Relaxed surfaces of AgBa2F8 (Immm)

Miller indices refer to the conventional cell with roughly a = 4.8 Å, b = 5.4 Å, c = 14.0 Å. A slab's termination, or an adsorbate's site, needn't be the most stable one. Unless it was free, the lattice is the bulk crystal's, which may come from another functional.

A (011) slab (6 Ag, 12 Ba and 48 F atoms), relaxed in r2SCAN with the first 24 atoms held:
66
Lattice="7.641 0 0 -2.8811 8.9307 0 0 0 30.6369" pbc="T T F"
Ag 4.353 3.869 12.846
Ag 2.913 8.335 12.846
F 2.623 3.311 13.508
F 1.182 7.776 13.508
F 0.077 2.49 13.936
F -1.364 6.955 13.936
Ba 1.978 0.638 14.423
F 4.5 1.452 14.383
Ba 0.537 5.103 14.423
F 3.059 5.917 14.383
F 5.194 4.14 14.569
F 3.753 8.606 14.569
F 1.666 3.003 16.068
F 0.226 7.468 16.068
Ba 6.323 2.04 16.214
Ba 4.882 6.505 16.214
F 3.801 1.226 16.254
F 2.36 5.692 16.254
F 0.583 0.188 16.701
F -0.858 4.653 16.701
F 4.237 3.832 17.128
F 2.797 8.297 17.128
Ag 2.507 3.274 17.791
Ag 1.066 7.739 17.791
F 2.532 8.229 8.027
F 3.555 3.604 8.306
Ag 4.189 8.773 8.776
F 6.45 1.657 8.867
F 4.726 6.93 8.894
F 1.87 3.028 9.113
F 0.398 7.576 9.415
F 1.069 0.39 9.578
Ba 2.274 5.702 9.64
Ba 3.8 1.21 9.745
F -0.254 4.778 9.793
F 3.553 3.625 11.093
F 2.207 8.095 11.052
Ba 0.218 2.57 11.293
Ba -1.225 6.953 11.254
F 2.305 0.774 11.807
F 5.424 1.743 11.774
F 0.916 5.218 11.82
F 3.896 6.189 11.808
F 4.625 8.878 12.11
F 6.079 4.426 12.167
F 0.794 2.73 18.527
F -0.659 7.183 18.47
F 5.995 1.904 18.83
F 1.524 5.419 18.829
F 4.504 6.391 18.817
F 2.876 0.934 18.863
Ba 0.441 0.107 19.344
Ba -0.996 4.656 19.383
F 1.867 7.983 19.544
F 3.213 3.513 19.584
F -1.968 6.83 20.844
Ba 4.501 1.468 20.892
Ba 3.146 5.906 20.997
F -0.41 2.287 21.059
F 5.022 4.033 21.222
F 3.549 8.58 21.524
F 0.694 4.678 21.743
F 1.851 1.02 21.77
Ag 1.231 2.836 21.861
F 1.864 8.005 22.331
F 2.887 3.379 22.61

A (011) slab (6 Ag, 12 Ba and 48 F atoms, net moment 2 μB), relaxed in r2SCAN with the first 22 atoms held:
66
Lattice="7.641 0 0 -2.8811 8.9307 0 0 0 29.137" pbc="T T F"
F 1.666 3.003 12.846
F 0.226 7.468 12.846
F 3.801 1.226 13.031
Ba 6.323 2.04 12.991
F 2.36 5.692 13.031
Ba 4.882 6.505 12.991
F 0.583 0.188 13.478
F -0.858 4.653 13.478
F 4.237 3.832 13.906
F 2.797 8.297 13.906
Ag 2.507 3.274 14.569
Ag 1.066 7.739 14.569
F 0.776 2.715 15.231
F -0.665 7.181 15.231
F 5.871 1.894 15.659
F 4.43 6.359 15.659
Ba 0.131 0.042 16.146
F 2.653 0.856 16.106
Ba -1.31 4.508 16.146
F 1.212 5.321 16.106
F 3.347 3.545 16.291
F 1.906 8.01 16.291
F 2.181 3.153 7.243
F 4.891 4.084 7.155
F 3.662 8.582 7.239
F 0.948 7.735 7.301
Ba -0.368 2.344 8.258
Ba -1.897 6.773 8.293
F 4.742 1.308 8.55
Ag 3.561 3.634 8.491
F 3.099 6.198 8.565
Ag 2.283 8.159 8.582
F 1.28 0.386 8.731
F -0.196 4.887 8.716
F 4.938 4.135 9.745
F 2.265 3.207 9.872
F 0.929 7.723 9.938
F 3.628 8.576 9.885
F -0.069 2.459 10.812
F -1.475 6.911 10.816
Ba 2.068 0.672 11.134
Ba 0.635 5.139 11.127
F 4.507 1.558 11.21
F 3.098 5.942 11.204
F 1.946 0.524 17.927
F 0.474 5.071 17.933
Ba 4.385 1.41 18.004
Ba 2.937 5.873 18.01
F 5.047 4.102 18.321
F 3.641 8.553 18.325
F 2.644 3.29 19.199
F -0.055 2.436 19.252
F 1.307 7.806 19.265
F -1.365 6.878 19.392
F 5.173 1.696 20.406
F 3.769 6.126 20.421
F 1.712 0.774 20.587
Ag 1.289 2.853 20.555
F 0.474 4.814 20.572
Ag 0.011 7.379 20.646
Ba 5.469 4.24 20.844
Ba 3.94 8.669 20.879
F 2.624 3.278 21.836
F -0.089 2.431 21.898
F 1.391 7.86 21.894
F -1.319 6.928 21.982

A (001) slab (4 Ag, 8 Ba and 32 F atoms, net moment 2 μB), relaxed in r2SCAN with the first 18 atoms held:
44
Lattice="5.3128 0 0 0 9.3839 0 0 0 29.3388" pbc="T T F"
Ba 2.656 2.346 12.217
Ba 2.656 7.038 12.217
F 1.281 0 13.218
F 4.031 0 13.218
F 1.281 4.692 13.218
F 4.031 4.692 13.218
Ag 0 0 14.669
F 1.652 2.346 14.669
F 3.661 2.346 14.669
Ag 0 4.692 14.669
F 1.652 7.038 14.669
F 3.661 7.038 14.669
F 1.281 0 16.12
F 4.031 0 16.12
F 1.281 4.692 16.12
F 4.031 4.692 16.12
Ba 2.656 2.346 17.122
Ba 2.656 7.038 17.122
F 3.71 0.699 8.108
F 1.083 1.206 8.114
Ag 2.651 2.286 8.13
F 4.219 3.364 8.211
F 1.593 3.875 8.165
F 1.667 7.043 9.57
F 3.644 7.021 9.57
Ba 0.025 4.821 10.093
Ba 5.284 9.244 10.081
F 2.635 0.178 10.831
F 2.676 4.531 10.855
F 0.006 2.34 11.169
F 0 7.037 11.645
F 0 7.039 17.694
F 5.307 2.352 18.17
F 2.637 0.161 18.484
F 2.678 4.514 18.508
Ba 5.288 9.255 19.246
Ba 0.029 4.832 19.258
F 3.645 7.033 19.769
F 1.669 7.055 19.769
F 1.094 1.328 21.127
F 3.72 0.817 21.174
Ag 2.662 2.406 21.209
F 4.23 3.486 21.225
F 1.603 3.993 21.231

A (015) slab (10 Ag, 20 Ba and 80 F atoms, net moment 1.8 μB), relaxed in r2SCAN with the first 44 atoms held:
110
Lattice="9.3839 0 0 2.346 14.9076 0 0 0 29.1504" pbc="T T F"
Ba 4.692 7.506 12.496
Ba 9.384 7.506 12.496
F 4.692 2.555 12.725
F 9.384 2.555 12.725
F 2.346 5.827 12.764
F 7.038 5.827 12.764
F 4.692 14.683 12.937
F 9.384 14.683 12.937
F 4.692 10.115 13.229
F 9.384 10.115 13.229
Ag 2.346 4.026 13.475
Ag 7.038 4.026 13.475
F 2.346 12.845 13.721
F 7.038 12.845 13.721
F 2.346 8.277 14.013
F 7.038 8.277 14.013
F 2.346 2.226 14.186
F 7.038 2.226 14.186
F 4.692 5.498 14.225
F 9.384 5.498 14.225
Ba 4.692 0.546 14.454
Ba 9.384 0.546 14.454
Ba 4.692 12.24 14.909
Ba 9.384 12.24 14.909
F 4.692 7.288 15.137
F 9.384 7.288 15.137
F 2.346 10.56 15.177
F 7.038 10.56 15.177
F 2.346 4.509 15.35
F 7.038 4.509 15.35
F 4.692 14.848 15.641
F 9.384 14.848 15.641
Ag 2.346 8.76 15.888
Ag 7.038 8.76 15.888
F 4.692 2.671 16.134
F 9.384 2.671 16.134
F 2.346 13.01 16.425
F 7.038 13.01 16.425
F 2.346 6.959 16.598
F 7.038 6.959 16.598
F 4.692 10.231 16.638
F 9.384 10.231 16.638
Ba 4.692 5.279 16.866
Ba 9.384 5.279 16.866
F 2.132 8.339 7.857
F 6.823 8.34 7.858
F 4.737 4.971 8.443
F 9.429 4.971 8.443
F 2.384 3.424 9.07
F 7.076 3.425 9.071
Ag 5.724 9.193 9.165
Ag 10.417 9.192 9.164
Ba 2.4 5.931 9.337
Ba 7.09 5.931 9.338
F 4.693 7.573 9.274
F 9.386 7.572 9.274
F 2.151 10.738 9.277
F 6.842 10.739 9.279
F 4.66 13.484 9.323
F 9.354 13.486 9.323
Ba 4.726 2.746 10.019
Ba 9.418 2.745 10.019
F 2.35 1.012 10.311
F 7.041 1.013 10.312
F 4.7 9.89 10.642
F 9.393 9.89 10.641
F 4.708 5.348 10.838
F 9.4 5.349 10.835
Ag 4.685 14.158 11.077
Ag 9.378 14.158 11.076
F 2.297 8.134 11.221
F 6.99 8.134 11.222
F 2.352 3.526 11.623
F 7.045 3.526 11.623
F 4.695 0.754 11.815
F 9.387 0.753 11.814
F 4.691 12.356 11.804
F 9.386 12.356 11.803
Ba 2.375 10.747 12.028
Ba 7.067 10.749 12.031
Ba 2.325 2.032 17.332
Ba 7.056 2.041 17.328
F 9.375 0.574 17.625
F 4.693 0.507 17.652
F 2.346 9.196 17.764
F 7.039 9.212 17.764
F 2.343 4.635 18.062
F 7.04 4.645 18.065
F 9.742 13.437 18.269
Ag 2.342 13.509 18.294
F 4.326 13.476 18.272
Ag 7.037 13.571 18.286
F 4.692 3.149 18.794
F 9.383 3.156 18.809
F 4.688 7.272 18.773
F 9.389 7.273 18.773
F 7.036 11.745 18.913
Ba 4.674 10.02 19.042
Ba 9.404 10.024 19.042
F 2.351 11.575 18.992
Ba 2.347 6.588 19.834
Ba 7.038 6.625 19.816
F 4.696 4.413 19.926
F 9.38 4.426 19.936
F 2.335 14.09 20.078
F 7.036 14.18 20.064
F 2.348 9.005 20.31
F 7.039 9.053 20.297
F 4.702 5.711 21.098
F 9.375 5.723 21.106

A (112) slab (8 Ag, 16 Ba and 64 F atoms), relaxed in r2SCAN with the first 36 atoms held:
88
Lattice="10.12 0 0 -0.8049 10.6859 0 0 0 28.0057" pbc="T T F"
F 0.197 4.694 11.852
F 4.854 10.037 11.852
F 1.759 1.689 12.258
F 6.417 7.032 12.258
F 8.886 0.964 12.359
Ag 8.252 2.791 12.442
F 3.423 6.307 12.359
Ag 2.789 8.134 12.442
F 7.617 4.618 12.526
F 2.155 9.961 12.526
F 4.624 3.894 12.627
F 9.281 9.237 12.627
F 6.186 0.889 13.033
F 0.724 6.232 13.033
Ba 2.101 4.033 13.573
Ba 6.758 9.376 13.573
F 9.558 2.926 13.864
F 4.096 8.269 13.864
F 3.682 1.381 14.142
F 8.339 6.724 14.142
Ba 1.019 0.274 14.433
Ba 5.677 5.617 14.433
F 7.054 3.418 14.973
F 1.591 8.761 14.973
F 8.616 0.413 15.379
F 3.154 5.756 15.379
F 0.16 5.031 15.479
F 4.818 10.374 15.479
Ag 4.989 1.515 15.563
F 4.354 3.343 15.647
Ag -0.474 6.858 15.563
F 9.012 8.685 15.647
F 1.361 2.618 15.748
F 6.018 7.961 15.748
F 7.581 4.956 16.153
F 2.119 10.299 16.153
F 0.271 3.792 7.665
F 4.928 9.135 7.665
F 2.953 5.34 8.456
F 7.61 10.683 8.456
Ba 7.678 2.748 8.589
Ba 2.216 8.091 8.589
F 2.158 2.257 8.992
F 6.815 7.6 8.992
F 5.275 3.162 9.218
Ag 1.403 4.009 9.216
F -0.188 8.505 9.218
Ag 6.061 9.352 9.216
F 6.078 0.435 9.387
F 0.616 5.778 9.387
F 7.589 5.057 9.591
F 2.126 10.4 9.591
F 9.883 2.765 10.055
F 4.421 8.108 10.055
Ba 0.518 0.091 10.44
Ba 5.176 5.434 10.44
F 2.609 4.119 10.747
F 7.267 9.462 10.747
F 6.971 2.536 11.033
F 1.509 7.879 11.033
Ba 4.248 1.505 11.168
Ba 8.906 6.848 11.168
Ba 8.992 2.802 16.838
Ba 3.529 8.145 16.838
F 6.269 1.771 16.972
F 0.807 7.114 16.972
F 0.511 0.188 17.258
F 5.169 5.531 17.258
Ba 2.602 4.215 17.565
Ba 7.259 9.558 17.565
F 3.357 1.542 17.951
F 8.014 6.885 17.951
F 0.189 4.592 18.415
F 4.847 9.935 18.415
F 7.162 3.872 18.619
F 1.699 9.215 18.619
Ag 1.717 0.297 18.789
F 7.965 1.145 18.788
Ag 6.374 5.64 18.789
F 2.503 6.487 18.788
F 0.962 2.049 19.013
F 5.62 7.392 19.013
Ba 5.562 1.558 19.417
Ba 0.099 6.901 19.417
F 4.825 4.31 19.55
F -0.638 9.653 19.55
F 2.849 0.515 20.34
F 7.507 5.857 20.34
